Relaxed surfaces of InReFe2 (Cmcm)

Miller indices refer to the conventional cell with roughly a = 3.0 Å, b = 57.1 Å, c = 3.0 Å. A slab's termination, or an adsorbate's site, needn't be the most stable one. Unless it was free, the lattice is the bulk crystal's, which may come from another functional.

A (010) slab (8 Fe, 4 In and 4 Re atoms, net moment 20 μB), relaxed in RPBE:
16
Lattice="2.9981 0 0 0 3 0 0 0 40.8173" pbc="T T F"
In 2.249 0 7.266
In 2.249 0 10.343
Re 0.75 1.5 12.493
Re 2.249 0 13.999
Fe 0.75 1.5 15.602
Fe 2.249 0 16.931
Fe 0.75 1.5 18.332
Fe 2.249 0 19.721
Fe 0.75 1.5 21.097
Fe 2.249 0 22.486
Fe 0.75 1.5 23.887
Fe 2.249 0 25.215
Re 0.75 1.5 26.818
Re 2.249 0 28.324
In 0.75 1.5 30.474
In 0.75 1.5 33.551

A (010) slab with O added as an adsorbate (32 Fe, 16 In, 1 O and 16 Re atoms, net moment 80 μB), relaxed in RPBE with the first 56 atoms held:
65
Lattice="0 6 0 -5.9963 -3 0 0 0 40.8173" pbc="T T F"
In -3.748 0 6.016
In -0.75 0 6.016
In -3.748 3 6.016
In -0.75 3 6.016
In -3.748 0 9.093
In -0.75 0 9.093
In -3.748 3 9.093
In -0.75 3 9.093
Re -5.247 -1.5 11.243
Re -5.247 1.5 11.243
Re -2.249 1.5 11.243
Re -2.249 4.5 11.243
Re -3.748 0 12.749
Re -0.75 0 12.749
Re -3.748 3 12.749
Re -0.75 3 12.749
Fe -5.247 -1.5 14.352
Fe -5.247 1.5 14.352
Fe -2.249 1.5 14.352
Fe -2.249 4.5 14.352
Fe -3.748 0 15.681
Fe -0.75 0 15.681
Fe -3.748 3 15.681
Fe -0.75 3 15.681
Fe -5.247 -1.5 17.082
Fe -5.247 1.5 17.082
Fe -2.249 1.5 17.082
Fe -2.249 4.5 17.082
Fe -3.748 0 18.471
Fe -0.75 0 18.471
Fe -3.748 3 18.471
Fe -0.75 3 18.471
Fe -5.247 -1.5 19.847
Fe -5.247 1.5 19.847
Fe -2.249 1.5 19.847
Fe -2.249 4.5 19.847
Fe -3.748 0 21.236
Fe -0.75 0 21.236
Fe -3.748 3 21.236
Fe -0.75 3 21.236
Fe -5.247 -1.5 22.637
Fe -5.247 1.5 22.637
Fe -2.249 1.5 22.637
Fe -2.249 4.5 22.637
Fe -3.748 0 23.965
Fe -0.75 0 23.965
Fe -3.748 3 23.965
Fe -0.75 3 23.965
Re -5.247 -1.5 25.568
Re -5.247 1.5 25.568
Re -2.249 1.5 25.568
Re -2.249 4.5 25.568
Re -3.748 0 27.074
Re -0.75 0 27.074
Re -3.748 3 27.074
Re -0.75 3 27.074
In -5.225 1.496 29.195
In -2.208 1.481 29.224
In -2.256 4.504 29.215
In -5.244 -1.511 29.257
In -3.393 2.67 31.785
In -0.658 4.291 31.916
In -5.647 -1.432 32.483
O -0.973 -0.009 33.196
In -2.993 0.271 33.976

A (010) slab with OH added as an adsorbate (32 Fe, 1 H, 16 In, 1 O and 16 Re atoms, net moment 79.9 μB), relaxed in RPBE with the first 56 atoms held:
66
Lattice="0 6 0 -5.9963 -3 0 0 0 40.8173" pbc="T T F"
In -3.748 0 6.016
In -0.75 0 6.016
In -3.748 3 6.016
In -0.75 3 6.016
In -3.748 0 9.093
In -0.75 0 9.093
In -3.748 3 9.093
In -0.75 3 9.093
Re -5.247 -1.5 11.243
Re -5.247 1.5 11.243
Re -2.249 1.5 11.243
Re -2.249 4.5 11.243
Re -3.748 0 12.749
Re -0.75 0 12.749
Re -3.748 3 12.749
Re -0.75 3 12.749
Fe -5.247 -1.5 14.352
Fe -5.247 1.5 14.352
Fe -2.249 1.5 14.352
Fe -2.249 4.5 14.352
Fe -3.748 0 15.681
Fe -0.75 0 15.681
Fe -3.748 3 15.681
Fe -0.75 3 15.681
Fe -5.247 -1.5 17.082
Fe -5.247 1.5 17.082
Fe -2.249 1.5 17.082
Fe -2.249 4.5 17.082
Fe -3.748 0 18.471
Fe -0.75 0 18.471
Fe -3.748 3 18.471
Fe -0.75 3 18.471
Fe -5.247 -1.5 19.847
Fe -5.247 1.5 19.847
Fe -2.249 1.5 19.847
Fe -2.249 4.5 19.847
Fe -3.748 0 21.236
Fe -0.75 0 21.236
Fe -3.748 3 21.236
Fe -0.75 3 21.236
Fe -5.247 -1.5 22.637
Fe -5.247 1.5 22.637
Fe -2.249 1.5 22.637
Fe -2.249 4.5 22.637
Fe -3.748 0 23.965
Fe -0.75 0 23.965
Fe -3.748 3 23.965
Fe -0.75 3 23.965
Re -5.247 -1.5 25.568
Re -5.247 1.5 25.568
Re -2.249 1.5 25.568
Re -2.249 4.5 25.568
Re -3.748 0 27.074
Re -0.75 0 27.074
Re -3.748 3 27.074
Re -0.75 3 27.074
In -5.249 -1.505 29.203
In -5.248 1.496 29.21
In -2.248 1.505 29.212
In -2.252 4.504 29.211
In -2.2 -0.037 32.062
In -2.184 2.96 32.113
In -5.157 -1.541 32.291
In -5.181 1.371 32.294
O -5.063 2.912 33.992
H -5.875 2.914 34.534

A (010) slab with OH added as an adsorbate (32 Fe, 1 H, 16 In, 1 O and 16 Re atoms, net moment 79.9 μB), relaxed in RPBE with the first 56 atoms held:
66
Lattice="0 6 0 -5.9963 -3 0 0 0 40.8173" pbc="T T F"
In -3.748 0 6.016
In -0.75 0 6.016
In -3.748 3 6.016
In -0.75 3 6.016
In -3.748 0 9.093
In -0.75 0 9.093
In -3.748 3 9.093
In -0.75 3 9.093
Re -5.247 -1.5 11.243
Re -5.247 1.5 11.243
Re -2.249 1.5 11.243
Re -2.249 4.5 11.243
Re -3.748 0 12.749
Re -0.75 0 12.749
Re -3.748 3 12.749
Re -0.75 3 12.749
Fe -5.247 -1.5 14.352
Fe -5.247 1.5 14.352
Fe -2.249 1.5 14.352
Fe -2.249 4.5 14.352
Fe -3.748 0 15.681
Fe -0.75 0 15.681
Fe -3.748 3 15.681
Fe -0.75 3 15.681
Fe -5.247 -1.5 17.082
Fe -5.247 1.5 17.082
Fe -2.249 1.5 17.082
Fe -2.249 4.5 17.082
Fe -3.748 0 18.471
Fe -0.75 0 18.471
Fe -3.748 3 18.471
Fe -0.75 3 18.471
Fe -5.247 -1.5 19.847
Fe -5.247 1.5 19.847
Fe -2.249 1.5 19.847
Fe -2.249 4.5 19.847
Fe -3.748 0 21.236
Fe -0.75 0 21.236
Fe -3.748 3 21.236
Fe -0.75 3 21.236
Fe -5.247 -1.5 22.637
Fe -5.247 1.5 22.637
Fe -2.249 1.5 22.637
Fe -2.249 4.5 22.637
Fe -3.748 0 23.965
Fe -0.75 0 23.965
Fe -3.748 3 23.965
Fe -0.75 3 23.965
Re -5.247 -1.5 25.568
Re -5.247 1.5 25.568
Re -2.249 1.5 25.568
Re -2.249 4.5 25.568
Re -3.748 0 27.074
Re -0.75 0 27.074
Re -3.748 3 27.074
Re -0.75 3 27.074
In -5.246 -1.506 29.172
In -2.264 1.493 29.24
In -2.23 4.519 29.228
In -5.242 1.498 29.271
In -0.705 2.604 31.759
In -3.74 3.493 31.778
In -3.765 0.566 33.084
In -0.578 5.531 33.121
O -5.121 1.595 34.669
H -5.553 0.964 35.272

A (010) slab with OH added as an adsorbate (32 Fe, 1 H, 16 In, 1 O and 16 Re atoms, net moment 79.8 μB), relaxed in RPBE with the first 56 atoms held:
66
Lattice="0 6 0 -5.9963 -3 0 0 0 40.8173" pbc="T T F"
In -3.748 0 6.016
In -0.75 0 6.016
In -3.748 3 6.016
In -0.75 3 6.016
In -3.748 0 9.093
In -0.75 0 9.093
In -3.748 3 9.093
In -0.75 3 9.093
Re -5.247 -1.5 11.243
Re -5.247 1.5 11.243
Re -2.249 1.5 11.243
Re -2.249 4.5 11.243
Re -3.748 0 12.749
Re -0.75 0 12.749
Re -3.748 3 12.749
Re -0.75 3 12.749
Fe -5.247 -1.5 14.352
Fe -5.247 1.5 14.352
Fe -2.249 1.5 14.352
Fe -2.249 4.5 14.352
Fe -3.748 0 15.681
Fe -0.75 0 15.681
Fe -3.748 3 15.681
Fe -0.75 3 15.681
Fe -5.247 -1.5 17.082
Fe -5.247 1.5 17.082
Fe -2.249 1.5 17.082
Fe -2.249 4.5 17.082
Fe -3.748 0 18.471
Fe -0.75 0 18.471
Fe -3.748 3 18.471
Fe -0.75 3 18.471
Fe -5.247 -1.5 19.847
Fe -5.247 1.5 19.847
Fe -2.249 1.5 19.847
Fe -2.249 4.5 19.847
Fe -3.748 0 21.236
Fe -0.75 0 21.236
Fe -3.748 3 21.236
Fe -0.75 3 21.236
Fe -5.247 -1.5 22.637
Fe -5.247 1.5 22.637
Fe -2.249 1.5 22.637
Fe -2.249 4.5 22.637
Fe -3.748 0 23.965
Fe -0.75 0 23.965
Fe -3.748 3 23.965
Fe -0.75 3 23.965
Re -5.247 -1.5 25.568
Re -5.247 1.5 25.568
Re -2.249 1.5 25.568
Re -2.249 4.5 25.568
Re -3.748 0 27.074
Re -0.75 0 27.074
Re -3.748 3 27.074
Re -0.75 3 27.074
In -5.247 1.492 29.234
In -2.254 1.477 29.22
In -2.243 4.477 29.22
In -5.247 -1.507 29.252
In -5.247 2.864 32.048
In -2.635 -1.044 32.196
In -1.862 1.956 32.196
In -5.247 0.084 33.485
O -5.247 -0.208 35.521
H -5.247 0.617 36.036

A (010) slab (32 Fe, 16 In and 16 Re atoms, net moment 80 μB), relaxed in RPBE with the first 56 atoms held:
64
Lattice="0 6 0 -5.9963 -3 0 0 0 40.8173" pbc="T T F"
In -3.748 0 6.016
In -0.75 0 6.016
In -3.748 3 6.016
In -0.75 3 6.016
In -3.748 0 9.093
In -0.75 0 9.093
In -3.748 3 9.093
In -0.75 3 9.093
Re -5.247 -1.5 11.243
Re -5.247 1.5 11.243
Re -2.249 1.5 11.243
Re -2.249 4.5 11.243
Re -3.748 0 12.749
Re -0.75 0 12.749
Re -3.748 3 12.749
Re -0.75 3 12.749
Fe -5.247 -1.5 14.352
Fe -5.247 1.5 14.352
Fe -2.249 1.5 14.352
Fe -2.249 4.5 14.352
Fe -3.748 0 15.681
Fe -0.75 0 15.681
Fe -3.748 3 15.681
Fe -0.75 3 15.681
Fe -5.247 -1.5 17.082
Fe -5.247 1.5 17.082
Fe -2.249 1.5 17.082
Fe -2.249 4.5 17.082
Fe -3.748 0 18.471
Fe -0.75 0 18.471
Fe -3.748 3 18.471
Fe -0.75 3 18.471
Fe -5.247 -1.5 19.847
Fe -5.247 1.5 19.847
Fe -2.249 1.5 19.847
Fe -2.249 4.5 19.847
Fe -3.748 0 21.236
Fe -0.75 0 21.236
Fe -3.748 3 21.236
Fe -0.75 3 21.236
Fe -5.247 -1.5 22.637
Fe -5.247 1.5 22.637
Fe -2.249 1.5 22.637
Fe -2.249 4.5 22.637
Fe -3.748 0 23.965
Fe -0.75 0 23.965
Fe -3.748 3 23.965
Fe -0.75 3 23.965
Re -5.247 -1.5 25.568
Re -5.247 1.5 25.568
Re -2.249 1.5 25.568
Re -2.249 4.5 25.568
Re -3.748 0 27.074
Re -0.75 0 27.074
Re -3.748 3 27.074
Re -0.75 3 27.074
In -5.245 -1.496 29.224
In -5.244 1.503 29.221
In -2.246 1.498 29.22
In -2.246 4.497 29.22
In -2.264 -0.067 32.15
In -2.273 2.931 32.175
In -5.26 -1.578 32.279
In -5.271 1.421 32.272
